Relaxed crystal structures

CuMn(CO3)2 (P-1), relaxed in r2SCAN+U:
{"group": "P-1", "cell": {"a": 4.733, "b": 4.823, "c": 5.781, "alpha": 87.7, "beta": 68.22, "gamma": 122.48}, "sites": [["Mn", "1a", 0, 0, 0], ["Cu", "1g", 0, 0.5, 0.5], ["C", "2i", 0.4976, 0.7675, 0.742], ["O", "2i", 0.753, 0.7605, 0.7581], ["O", "2i", 0.5098, 0.043, 0.7338], ["O", "2i", 0.212, 0.4915, 0.7402]]}

Cu2Mn(PO4)2 (P1), relaxed in r2SCAN+U:
{"group": "P1", "cell": {"a": 5.082, "b": 5.247, "c": 6.151, "alpha": 73.59, "beta": 87.17, "gamma": 66.94}, "sites": [["Cu", "1a", 0, 0, 0], ["Cu", "1a", 0.4198, 0.5108, 0.3848], ["Mn", "1a", 0.7637, 0.7322, 0.6151], ["P", "1a", 0.0677, 0.1361, 0.4714], ["P", "1a", 0.3675, 0.3893, 0.9187], ["O", "1a", 0.0697, 0.9404, 0.3214], ["O", "1a", 0.0724, 0.3891, 0.8718], ["O", "1a", 0.3365, 0.5957, 0.0672], ["O", "1a", 0.3713, 0.1242, 0.502], ["O", "1a", 0.469, 0.5282, 0.6889], ["O", "1a", 0.5831, 0.0883, 0.0327], ["O", "1a", 0.8577, 0.4521, 0.3766], ["O", "1a", 0.9588, 0.9934, 0.6934]]}

CuFe(BO3)2 (R-3), relaxed in r2SCAN+U:
{"group": "R-3", "cell": {"a": 4.591, "c": 14.385}, "sites": [["Fe", "3a", 0, 0, 0], ["Cu", "3b", 0, 0, 0.5], ["B", "6c", 0, 0, 0.2477], ["O", "18f", 0.2994, -0.0001, 0.2492]]}

CuFe(BO3)2 (R-3), relaxed in r2SCANh:
{"group": "R-3", "cell": {"a": 4.57, "c": 14.298}, "sites": [["Fe", "3a", 0, 0, 0], ["Cu", "3b", 0, 0, 0.5], ["B", "6c", 0, 0, 0.2475], ["O", "18f", 0.2998, -0.0011, 0.249]]}

CuMnSiO4 (F222), relaxed in r2SCAN+U:
{"group": "F222", "cell": {"a": 5.693, "b": 11.024, "c": 9.662}, "sites": [["Si", "4a", 0, 0, 0], ["Si", "4c", 0.25, 0.25, 0.25], ["Mn", "8g", 0, 0, 0.3144], ["Cu", "8h", 0.25, 0.25, 0.596], ["O", "16k", 0.1571, 0.9191, 0.1071], ["O", "16k", 0.0791, 0.3253, 0.1448]]}

La2CuCrO6 (P-1), relaxed in r2SCAN+U:
{"group": "P-1", "cell": {"a": 5.413, "b": 5.484, "c": 5.542, "alpha": 119.59, "beta": 118.24, "gamma": 90.72}, "sites": [["La", "2i", 0.2498, 0.7406, 0.5024], ["Cu", "1a", 0, 0, 0], ["Cr", "1e", 0.5, 0.5, 0], ["O", "2i", 0.1998, 0.6999, 0.913], ["O", "2i", 0.2691, 0.1939, 0.5475], ["O", "2i", 0.3083, 0.2974, 0.0944]]}

CuMn(CO3)2 (P21/c), relaxed in r2SCAN+U:
{"group": "P2_1/c", "cell": {"a": 7.413, "b": 4.799, "c": 5.749, "beta": 106.31}, "sites": [["Cu", "2a", 0, 0, 0], ["Mn", "2b", 0.5, 0, 0], ["C", "4e", 0.2433, 0.0148, 0.4871], ["O", "4e", 0.2411, 0.283, 0.5055], ["O", "4e", 0.3809, 0.8778, 0.6258], ["O", "4e", 0.1124, 0.8824, 0.3349]]}

CuMn(CO3)2 (C2/m), relaxed in r2SCAN+U:
{"group": "C2/m", "cell": {"a": 8.376, "b": 5.356, "c": 5.389, "beta": 107.17}, "sites": [["Cu", "2a", 0, 0, 0], ["Mn", "2d", 0, 0.5, 0.5], ["C", "4i", 0.17, 0, 0.7211], ["O", "4i", 0.2822, 0, 0.6166], ["O", "8j", 0.1026, 0.203, 0.7847]]}
